Cubic Cu4SnP4 from first principles

This crystal was modelled from Cu4SnN4 (P-43m; itself a randomly generated crystal) by replacing N by P.

Structure relaxed by r2SCAN in the program VASP. Relaxed separately: PBE (VASP) and the machine-learned potential PET-MAD-S 1.6.

Computing times, on virtual CPUs of a shared server
Method | k-points | One run
r2SCAN (VASP) | 6×6×6 | not given
r2SCAN (GPAW) | 6×6×6 | 8.9 min on 8 CPUs
PBE (VASP) | 6×6×6 | not given
PET-MAD-S 1.6 | n/a | under 1 s on 1 CPU
One run is the wall time to compute the 9-atom cell from scratch, at fixed geometry with those k-points, plus any analysis of its bands, orbitals and charges, which differs between methods.

The density of states is a broadened average over interpolated bands, and can be 20% or more from the value at the Fermi level itself. The formation energy's elemental references include orthorhombic P.

Property | Method and value
Formation energy (eV/atom) | r2SCAN gives 0.088, PBE gives 0.105, PET-MAD-S 1.6 gives 0.108
Volume per atom (Å³) | r2SCAN gives 18.08, PBE gives 18.67, PET-MAD-S 1.6 gives 18.19
Bulk modulus (GPa) | PET-MAD-S 1.6 gives 88
Density of states at E_F (states/eV per atom) | r2SCAN gives 0.46, PBE gives 0.50

It has no band gap in r2SCAN, and the states at the Fermi level are mainly Cu d and P p.

At 0 K, PET-MAD-S 1.6 finds no imaginary vibration in a supercell of 72 atoms. In r2SCAN it is unstable against its elements.

The crystal is cubic (P-43m). Its primitive cell in POSCAR format:
Cu4SnP4
1.0
-5.4597 0 0
0 0 5.4597
0 5.4597 0
P Cu Sn
4 4 1
Direct
0.2388 0.2388 0.7612
0.7612 0.2388 0.2388
0.7612 0.7612 0.7612
0.2388 0.7612 0.2388
0.5 0 0
0 0 0
0 0.5 0
0 0 0.5
0.5 0.5 0.5